Relaxed crystal structures

TlSb4F13 (I-4), relaxed in PBE:
{"group": "I-4", "cell": {"a": 9.945, "c": 6.61}, "sites": [["Tl", "2a", 0, 0, 0], ["Sb", "8g", 0.0108, 0.301, 0.4947], ["F", "2c", 0, 0.5, 0.25], ["F", "8g", 0.079, 0.8463, 0.6536], ["F", "8g", 0.0808, 0.365, 0.9008], ["F", "8g", 0.1043, 0.7614, 0.2713]]}

Tl2SbF5 (Cmcm), relaxed in PBE:
{"group": "Cmcm", "cell": {"a": 6.632, "b": 15.494, "c": 6.744}, "sites": [["Sb", "4c", 0, 0.1049, 0.25], ["Tl", "4c", 0, 0.418, 0.25], ["Tl", "4c", 0, 0.7503, 0.25], ["F", "4c", 0, 0.2339, 0.25], ["F", "16h", 0.2251, 0.1281, 0.031]]}

TlSbF6 (R-3), relaxed in PBE:
{"group": "R-3", "cell": {"a": 7.979, "c": 8.072}, "sites": [["Sb", "3a", 0, 0, 0], ["Tl", "3b", 0, 0, 0.5], ["F", "18f", 0.0843, 0.2227, 0.1405]]}

Pb2SbF7 (Cmcm), relaxed in PBE:
{"group": "Cmcm", "cell": {"a": 6.222, "b": 18.457, "c": 5.981}, "sites": [["Pb", "4c", 0, 0.0737, 0.25], ["Pb", "4c", 0, 0.4212, 0.25], ["Sb", "4c", 0, 0.8016, 0.25], ["F", "4c", 0, 0.9127, 0.25], ["F", "8e", 0.276, 0, 0], ["F", "16h", 0.2317, 0.1669, 0.5024]]}

Pb2SbF7 (C2/c), relaxed in PBE:
{"group": "C2/c", "cell": {"a": 13.943, "b": 6.297, "c": 8.677, "beta": 108.07}, "sites": [["Sb", "4e", 0, 0.1156, 0.25], ["F", "4e", 0, 0.4358, 0.25], ["Pb", "8f", 0.3265, -0.0255, 0.4339], ["F", "8f", -0.0413, 0.2006, 0.4606], ["F", "8f", 0.1563, 0.1814, 0.3843], ["F", "8f", 0.2118, 0.6835, 0.3375]]}

Sr2SbF7 (C2/c), relaxed in PBE:
{"group": "C2/c", "cell": {"a": 13.883, "b": 6.18, "c": 8.439, "beta": 110.56}, "sites": [["Sb", "4e", 0, 0.1161, 0.25], ["F", "4e", 0, 0.4469, 0.25], ["Sr", "8f", 0.3309, -0.0237, 0.4352], ["F", "8f", -0.0242, 0.218, 0.4764], ["F", "8f", 0.1591, 0.1915, 0.3798], ["F", "8f", 0.2086, 0.6809, 0.3264]]}

BaSbF5 (P4/nmm), relaxed in PBE:
{"group": "P4/nmm", "origin": 2, "cell": {"a": 6.217, "c": 6.549}, "sites": [["Ba", "2b", 0.75, 0.25, 0.5], ["Sb", "2c", 0.25, 0.25, 0.1471], ["F", "2c", 0.25, 0.25, 0.4622], ["F", "8j", 0.4837, 0.4837, 0.2364]]}

LuSbF6 (P21/m), relaxed in PBE:
{"group": "P2_1/m", "cell": {"a": 6.39, "b": 6.717, "c": 5.073, "beta": 90.63}, "sites": [["Lu", "2e", 0.3651, 0.25, 0.0338], ["Sb", "2e", 0.8427, 0.25, 0.51], ["F", "2e", 0.5471, 0.25, 0.6538], ["F", "2e", 0.0514, 0.25, 0.8429], ["F", "4f", 0.1897, 0.0522, 0.3273], ["F", "4f", 0.6394, 0.0597, 0.1589]]}

Yb2SbF7 (Cmcm), relaxed in PBE:
{"group": "Cmcm", "cell": {"a": 5.885, "b": 17.687, "c": 5.714}, "sites": [["Yb", "4c", 0, 0.0686, 0.25], ["Yb", "4c", 0, 0.4202, 0.25], ["Sb", "4c", 0, 0.7978, 0.25], ["F", "4c", 0, 0.9158, 0.25], ["F", "8e", 0.2734, 0, 0], ["F", "16h", 0.2508, 0.1625, 0.4979]]}
